Relaxed structures: Fm-3m CaTe(100) on P21 HfZrO4(001) [ferroelectric hafnia (100)]

5 cells of CaTe(100) on 4 of HfZrO4(001), with [031] along [100]; the film is strained by +0.7% and +0.2% in the plane and +0.1% along its normal. The learned potential PET-MAD placed the film on the substrate, for up to three pairs of terminations. DFT then relaxed up to 6 Å on each side of the interface, with the rest of the substrate held and the rest of the film rigid, and the same atoms of each slab alone.

The interface (30 Ca, 32 Hf, 128 O, 30 Te and 32 Zr atoms), relaxed in r2SCAN+rVV10:
252
Lattice="10.0787 0 0 0 10.1206 0 0 0 51.84" pbc="T T F"
O 5.006 1.251 6.528
O 10.046 1.251 6.528
O 5.006 6.311 6.528
O 10.046 6.311 6.528
O 2.551 3.938 6.703
O 7.59 3.938 6.703
O 2.551 8.998 6.703
O 7.59 8.998 6.703
Zr 3.819 2.526 7.486
Zr 8.859 2.526 7.486
Zr 3.819 7.587 7.486
Zr 8.859 7.587 7.486
Zr 1.22 0.051 7.636
Zr 6.26 0.051 7.636
Zr 1.22 5.111 7.636
Zr 6.26 5.111 7.636
O 2.286 1.614 8.339
O 7.326 1.614 8.339
O 2.286 6.674 8.339
O 7.326 6.674 8.339
O 4.958 3.786 8.609
O 9.998 3.786 8.609
O 4.958 8.847 8.609
O 9.998 8.847 8.609
O 4.916 1.265 9.132
O 9.955 1.265 9.132
O 4.916 6.325 9.132
O 9.955 6.325 9.132
O 2.312 4.186 9.457
O 7.351 4.186 9.457
O 2.312 9.246 9.457
O 7.351 9.246 9.457
Hf 1.201 2.529 10.063
Hf 6.24 2.529 10.063
Hf 1.201 7.589 10.063
Hf 6.24 7.589 10.063
Hf 3.86 0.02 10.381
Hf 8.899 0.02 10.381
Hf 3.86 5.081 10.381
Hf 8.899 5.081 10.381
O 2.828 1.747 10.957
O 7.867 1.747 10.957
O 2.828 6.807 10.957
O 7.867 6.807 10.957
O 0.189 3.791 11.366
O 5.228 3.791 11.366
O 0.189 8.852 11.366
O 5.228 8.852 11.366
O 0.182 1.266 11.683
O 5.221 1.266 11.683
O 0.182 6.327 11.683
O 5.221 6.327 11.683
O 2.894 4.362 12.17
O 7.934 4.362 12.17
O 2.894 9.422 12.17
O 7.934 9.422 12.17
Zr 3.859 2.51 12.7
Zr 8.898 2.51 12.7
Zr 3.859 7.57 12.7
Zr 8.898 7.57 12.7
Zr 1.175 5.04 13.03
Zr 6.215 5.04 13.03
Zr 1.175 10.1 13.03
Zr 6.215 10.1 13.03
O 2.14 1.832 13.561
O 7.179 1.832 13.561
O 2.14 6.892 13.561
O 7.179 6.892 13.561
O 4.842 3.784 14.104
O 9.881 3.784 14.104
O 4.842 8.844 14.104
O 9.881 8.844 14.104
O 4.833 1.252 14.273
O 9.872 1.252 14.273
O 4.833 6.313 14.273
O 9.872 6.313 14.273
O 2.173 4.335 14.799
O 7.212 4.335 14.799
O 2.173 9.395 14.799
O 7.212 9.395 14.799
Hf 1.164 2.516 15.321
Hf 6.203 2.516 15.321
Hf 1.164 7.576 15.321
Hf 6.203 7.576 15.321
Hf 3.871 5.046 15.656
Hf 8.91 5.046 15.656
Hf 3.871 10.106 15.656
Hf 8.91 10.106 15.656
O 2.862 1.805 16.178
O 7.901 1.805 16.178
O 2.862 6.865 16.178
O 7.901 6.865 16.178
O 0.202 3.782 16.704
O 5.241 3.782 16.704
O 0.202 8.843 16.704
O 5.241 8.843 16.704
O 0.193 1.254 16.873
O 5.232 1.254 16.873
O 0.193 6.314 16.873
O 5.232 6.314 16.873
O 2.895 4.362 17.416
O 7.935 4.362 17.416
O 2.895 9.422 17.416
O 7.935 9.422 17.416
Zr 3.86 2.51 17.947
Zr 8.899 2.51 17.947
Zr 3.86 7.57 17.947
Zr 8.899 7.57 17.947
Zr 1.176 5.04 18.277
Zr 6.216 5.04 18.277
Zr 1.176 10.1 18.277
Zr 6.216 10.1 18.277
O 2.141 1.832 18.808
O 7.18 1.832 18.808
O 2.141 6.892 18.808
O 7.18 6.892 18.808
O 4.843 3.784 19.35
O 9.882 3.784 19.35
O 4.843 8.844 19.35
O 9.882 8.844 19.35
O 4.834 1.252 19.52
O 9.873 1.252 19.52
O 4.834 6.313 19.52
O 9.873 6.313 19.52
O 2.174 4.335 20.046
O 7.213 4.335 20.046
O 2.174 9.395 20.046
O 7.213 9.395 20.046
Hf 1.165 2.516 20.568
Hf 6.204 2.516 20.568
Hf 1.165 7.576 20.568
Hf 6.204 7.576 20.568
Hf 3.872 5.046 20.903
Hf 8.912 5.046 20.903
Hf 3.872 10.106 20.903
Hf 8.912 10.106 20.903
O 2.863 1.805 21.425
O 7.902 1.805 21.425
O 2.863 6.865 21.425
O 7.902 6.865 21.425
O 0.2 3.805 21.875
O 5.243 3.804 21.878
O 0.185 8.842 21.908
O 5.226 8.837 21.921
O 0.206 1.26 22.171
O 5.24 1.253 22.172
O 0.161 6.315 22.236
O 5.184 6.308 22.242
O 2.859 9.339 22.643
O 7.894 9.35 22.643
O 2.896 4.337 22.691
O 7.939 4.346 22.677
Zr 3.947 2.567 23.22
Zr 8.973 2.557 23.217
Zr 3.79 7.569 23.243
Zr 8.804 7.559 23.236
Zr 6.301 5.106 23.549
Zr 1.166 10.06 23.496
Zr 6.21 10.055 23.516
Zr 1.255 5.112 23.551
O 7.428 1.602 24.101
O 7.13 6.892 24.147
O 2.442 1.556 24.169
O 2.154 6.854 24.205
O 0.115 3.723 24.419
O 5.131 3.751 24.428
O 4.812 8.817 24.5
O 9.86 8.822 24.453
O 10.074 1.238 24.869
O 5.021 1.303 24.863
O 9.89 6.233 25.145
O 7.527 4.207 25.299
O 4.783 6.282 25.326
O 2.1 9.205 25.301
O 7.128 9.273 25.324
O 2.516 4.183 25.408
Hf 3.659 0.172 25.846
Hf 1.308 2.617 25.848
Hf 6.369 2.621 25.818
Hf 8.75 0.075 25.9
Hf 1.019 7.693 26.011
Hf 6.023 7.726 26.115
Hf 8.839 5.099 26.445
Hf 3.783 5.088 26.638
O 7.82 1.618 26.704
O 7.587 6.68 26.814
O 2.553 1.427 26.86
O 9.574 8.751 26.988
O 10.049 3.44 27.053
O 5.339 3.775 27.115
O 2.194 6.45 27.075
O 4.831 9.331 27.071
Te 5.15 6.896 29.015
Ca 8.412 8.226 29.021
Ca 10.05 2.337 29.216
Te 2.917 3.456 29.302
Ca 4.293 10.016 29.261
Ca 5.981 3.893 29.371
Te 9.016 5.267 29.413
Ca 2.006 6.407 29.42
Te 1.273 9.413 29.443
Te 7.154 0.974 29.571
Te 4.132 0.118 32.501
Te 0.081 2.202 32.498
Ca 3.082 3.193 32.491
Te 6.116 4.173 32.523
Ca 5.152 7.204 32.516
Te 8.154 8.192 32.46
Ca 1.094 9.284 32.538
Ca 7.153 1.099 32.602
Ca 9.144 5.205 32.585
Te 2.107 6.244 32.553
Ca 4.118 0.136 35.695
Te 7.141 1.148 35.695
Ca 0.086 2.16 35.695
Te 3.11 3.172 35.695
Ca 6.134 4.184 35.695
Te 9.157 5.196 35.695
Ca 2.102 6.208 35.695
Te 5.126 7.221 35.695
Ca 8.149 8.232 35.695
Te 1.094 9.245 35.695
Te 4.118 0.136 38.877
Ca 7.141 1.148 38.877
Te 0.086 2.16 38.877
Ca 3.11 3.172 38.877
Te 6.134 4.184 38.877
Ca 9.157 5.196 38.877
Te 2.102 6.208 38.877
Ca 5.126 7.221 38.877
Te 8.149 8.232 38.877
Ca 1.094 9.245 38.877
Te 7.147 1.148 42.027
Te 3.116 3.172 42.027
Te 9.163 5.196 42.027
Te 5.132 7.22 42.027
Te 1.1 9.244 42.027
Ca 4.128 0.134 42.078
Ca 0.096 2.158 42.078
Ca 6.143 4.182 42.078
Ca 2.112 6.206 42.078
Ca 8.159 8.23 42.078
Ca 7.149 1.149 45.115
Ca 3.118 3.173 45.115
Ca 9.165 5.197 45.115
Ca 5.134 7.221 45.115
Ca 1.102 9.245 45.115
Te 4.125 0.137 45.279
Te 0.094 2.161 45.279
Te 6.141 4.185 45.279
Te 2.109 6.209 45.279
Te 8.157 8.233 45.279

The strained slab of Fm-3m CaTe(100) alone (30 Ca and 30 Te atoms), relaxed in r2SCAN+rVV10:
60
Lattice="10.0787 0 0 0 10.1206 0 0 0 30.24" pbc="T T F"
Te 7.111 1.096 7.129
Te 3.079 3.121 7.128
Te 9.126 5.146 7.129
Te 5.095 7.168 7.129
Te 1.063 9.193 7.128
Ca 4.09 0.082 7.295
Ca 0.057 2.107 7.294
Ca 6.104 4.13 7.295
Ca 2.073 6.155 7.294
Ca 8.12 8.176 7.296
Ca 7.112 1.095 10.324
Ca 3.081 3.12 10.324
Ca 9.129 5.145 10.323
Ca 5.097 7.168 10.324
Ca 1.068 9.194 10.324
Te 4.087 0.086 10.379
Te 0.056 2.11 10.378
Te 6.104 4.135 10.378
Te 2.072 6.158 10.378
Te 8.119 8.183 10.379
Ca 4.088 0.084 13.528
Te 7.112 1.096 13.528
Ca 0.057 2.108 13.528
Te 3.081 3.12 13.528
Ca 6.104 4.132 13.528
Te 9.128 5.144 13.528
Ca 2.073 6.157 13.528
Te 5.096 7.169 13.528
Ca 8.12 8.181 13.528
Te 1.065 9.193 13.528
Te 4.088 0.084 16.71
Ca 7.112 1.096 16.71
Te 0.057 2.108 16.71
Ca 3.081 3.12 16.71
Te 6.104 4.132 16.71
Ca 9.128 5.144 16.71
Te 2.073 6.157 16.71
Ca 5.096 7.169 16.71
Te 8.12 8.181 16.71
Ca 1.065 9.193 16.71
Ca 4.098 0.082 19.911
Te 7.118 1.096 19.86
Ca 0.067 2.106 19.911
Te 3.087 3.12 19.86
Ca 6.114 4.13 19.911
Te 9.134 5.144 19.86
Ca 2.083 6.154 19.911
Te 5.102 7.168 19.86
Ca 8.13 8.178 19.911
Te 1.071 9.192 19.86
Ca 7.12 1.097 22.948
Ca 3.088 3.121 22.948
Ca 9.136 5.145 22.948
Ca 5.104 7.169 22.948
Ca 1.073 9.194 22.948
Te 4.096 0.085 23.112
Te 0.064 2.109 23.112
Te 6.112 4.133 23.112
Te 2.08 6.157 23.112
Te 8.127 8.181 23.112

The interface (30 Ca, 32 Hf, 128 O, 30 Te and 32 Zr atoms), relaxed in r2SCAN+rVV10:
252
Lattice="10.0787 0 0 0 10.1206 0 0 0 51.84" pbc="T T F"
O 0.007 1.216 6.533
O 5.047 1.216 6.533
O 0.007 6.276 6.533
O 5.047 6.276 6.533
O 2.485 3.902 6.723
O 7.525 3.902 6.723
O 2.485 8.962 6.723
O 7.525 8.962 6.723
Hf 1.207 2.496 7.462
Hf 6.246 2.496 7.462
Hf 1.207 7.556 7.462
Hf 6.246 7.556 7.462
Hf 3.809 0.032 7.645
Hf 8.849 0.032 7.645
Hf 3.809 5.092 7.645
Hf 8.849 5.092 7.645
O 2.71 1.572 8.329
O 7.749 1.572 8.329
O 2.71 6.633 8.329
O 7.749 6.633 8.329
O 0.101 3.769 8.57
O 5.141 3.769 8.57
O 0.101 8.83 8.57
O 5.141 8.83 8.57
O 0.096 1.246 9.116
O 5.136 1.246 9.116
O 0.096 6.306 9.116
O 5.136 6.306 9.116
O 2.776 4.206 9.458
O 7.816 4.206 9.458
O 2.776 9.267 9.458
O 7.816 9.267 9.458
Zr 3.832 2.51 10.073
Zr 8.871 2.51 10.073
Zr 3.832 7.57 10.073
Zr 8.871 7.57 10.073
Zr 1.189 0.005 10.364
Zr 6.229 0.005 10.364
Zr 1.189 5.065 10.364
Zr 6.229 5.065 10.364
O 2.172 1.769 10.954
O 7.212 1.769 10.954
O 2.172 6.83 10.954
O 7.212 6.83 10.954
O 4.861 3.786 11.387
O 9.9 3.786 11.387
O 4.861 8.846 11.387
O 9.9 8.846 11.387
O 4.843 1.26 11.692
O 9.882 1.26 11.692
O 4.843 6.321 11.692
O 9.882 6.321 11.692
O 2.172 4.335 12.17
O 7.211 4.335 12.17
O 2.172 9.395 12.17
O 7.211 9.395 12.17
Hf 1.163 2.516 12.692
Hf 6.202 2.516 12.692
Hf 1.163 7.576 12.692
Hf 6.202 7.576 12.692
Hf 3.87 5.046 13.028
Hf 8.909 5.046 13.028
Hf 3.87 10.106 13.028
Hf 8.909 10.106 13.028
O 2.861 1.805 13.55
O 7.9 1.805 13.55
O 2.861 6.865 13.55
O 7.9 6.865 13.55
O 0.201 3.782 14.075
O 5.24 3.782 14.075
O 0.201 8.843 14.075
O 5.24 8.843 14.075
O 0.192 1.254 14.245
O 5.231 1.254 14.245
O 0.192 6.314 14.245
O 5.231 6.314 14.245
O 2.894 4.362 14.788
O 7.934 4.362 14.788
O 2.894 9.422 14.788
O 7.934 9.422 14.788
Zr 3.859 2.51 15.318
Zr 8.898 2.51 15.318
Zr 3.859 7.57 15.318
Zr 8.898 7.57 15.318
Zr 1.175 5.04 15.648
Zr 6.215 5.04 15.648
Zr 1.175 10.1 15.648
Zr 6.215 10.1 15.648
O 2.14 1.832 16.179
O 7.179 1.832 16.179
O 2.14 6.892 16.179
O 7.179 6.892 16.179
O 4.842 3.784 16.722
O 9.881 3.784 16.722
O 4.842 8.844 16.722
O 9.881 8.844 16.722
O 4.833 1.252 16.892
O 9.872 1.252 16.892
O 4.833 6.313 16.892
O 9.872 6.313 16.892
O 2.173 4.335 17.417
O 7.212 4.335 17.417
O 2.173 9.395 17.417
O 7.212 9.395 17.417
Hf 1.164 2.516 17.939
Hf 6.203 2.516 17.939
Hf 1.164 7.576 17.939
Hf 6.203 7.576 17.939
Hf 3.871 5.046 18.274
Hf 8.91 5.046 18.274
Hf 3.871 10.106 18.274
Hf 8.91 10.106 18.274
O 2.862 1.805 18.796
O 7.901 1.805 18.796
O 2.862 6.865 18.796
O 7.901 6.865 18.796
O 0.202 3.782 19.322
O 5.241 3.782 19.322
O 0.202 8.843 19.322
O 5.241 8.843 19.322
O 0.193 1.254 19.492
O 5.232 1.254 19.492
O 0.193 6.314 19.492
O 5.232 6.314 19.492
O 2.895 4.362 20.035
O 7.935 4.362 20.035
O 2.895 9.422 20.035
O 7.935 9.422 20.035
Zr 3.86 2.51 20.565
Zr 8.899 2.51 20.565
Zr 3.86 7.57 20.565
Zr 8.899 7.57 20.565
Zr 1.176 5.04 20.895
Zr 6.216 5.04 20.895
Zr 1.176 10.1 20.895
Zr 6.216 10.1 20.895
O 2.141 1.832 21.426
O 7.18 1.832 21.426
O 2.141 6.892 21.426
O 7.18 6.892 21.426
O 4.854 3.784 21.918
O 9.896 3.776 21.927
O 4.858 8.853 21.9
O 9.892 8.852 21.911
O 4.829 6.311 22.189
O 9.867 6.303 22.167
O 4.862 1.249 22.276
O 9.919 1.238 22.269
O 7.243 4.267 22.63
O 7.241 9.371 22.647
O 2.2 4.267 22.653
O 2.196 9.37 22.68
Hf 1.224 2.524 23.225
Hf 6.286 2.522 23.213
Hf 1.105 7.62 23.19
Hf 6.161 7.628 23.2
Hf 3.885 4.995 23.503
Hf 8.914 4.993 23.504
Hf 8.838 0.035 23.584
Hf 3.784 0.066 23.602
O 7.907 1.777 24.109
O 2.625 6.624 24.108
O 7.694 6.637 24.058
O 2.808 1.781 24.198
O 0.211 3.75 24.495
O 5.24 3.744 24.463
O 5.044 8.846 24.474
O 0.064 8.871 24.493
O 5.061 6.301 24.827
O 0.038 6.359 24.775
O 5.121 1.174 25.16
O 7.641 9.221 25.203
O 0.15 1.228 25.252
O 2.969 4.193 25.338
O 7.955 4.194 25.271
O 2.638 9.296 25.349
Zr 3.71 7.629 25.81
Zr 8.779 7.647 25.794
Zr 6.355 5.13 25.915
Zr 1.322 5.198 25.87
Zr 3.963 2.631 26.091
Zr 8.959 2.612 26.11
Zr 6.188 10.015 26.318
Zr 1.169 10.07 26.464
O 7.492 1.43 26.715
O 7.341 6.673 26.68
O 2.304 6.637 26.808
O 2.64 1.408 27.045
O 5.567 3.683 27.038
O 0.068 4.362 27.089
O 5.037 8.352 27.092
O 9.675 8.879 27.13
Te 9.692 1.994 29.089
Ca 6.479 3.333 29.207
Te 5.816 0.348 29.315
Te 3.498 4.414 29.314
Ca 0.471 5.084 29.28
Ca 4.82 7.495 29.287
Te 1.884 8.555 29.344
Ca 8.914 9.114 29.342
Ca 2.737 1.396 29.389
Te 7.697 6.202 29.607
Ca 5.709 0.249 32.547
Te 2.678 1.297 32.541
Ca 9.711 2.253 32.503
Te 6.691 3.249 32.48
Ca 3.667 4.327 32.5
Te 0.651 5.291 32.501
Te 4.691 7.358 32.515
Ca 1.69 8.37 32.504
Te 8.733 9.352 32.515
Ca 7.707 6.289 32.621
Te 5.694 0.248 35.691
Ca 2.67 1.26 35.691
Te 9.725 2.272 35.691
Ca 6.702 3.284 35.691
Te 3.678 4.296 35.691
Ca 0.654 5.309 35.691
Te 7.709 6.321 35.691
Ca 4.686 7.333 35.691
Te 1.662 8.345 35.691
Ca 8.717 9.357 35.691
Ca 5.694 0.248 38.874
Te 2.67 1.26 38.874
Ca 9.725 2.272 38.874
Te 6.702 3.284 38.874
Ca 3.678 4.296 38.874
Te 0.654 5.309 38.874
Ca 7.709 6.321 38.874
Te 4.686 7.333 38.874
Ca 1.662 8.345 38.874
Te 8.717 9.357 38.874
Te 5.699 0.249 42.024
Te 9.731 2.273 42.024
Te 3.684 4.297 42.024
Te 7.715 6.321 42.024
Te 1.668 8.345 42.024
Ca 2.68 1.262 42.075
Ca 6.711 3.287 42.075
Ca 0.664 5.311 42.075
Ca 4.696 7.335 42.075
Ca 8.727 9.359 42.075
Ca 5.702 0.247 45.111
Ca 9.733 2.272 45.111
Ca 3.686 4.296 45.111
Ca 7.717 6.32 45.111
Ca 1.67 8.344 45.111
Te 2.677 1.259 45.275
Te 6.709 3.284 45.275
Te 0.661 5.308 45.275
Te 4.693 7.332 45.275
Te 8.725 9.356 45.275
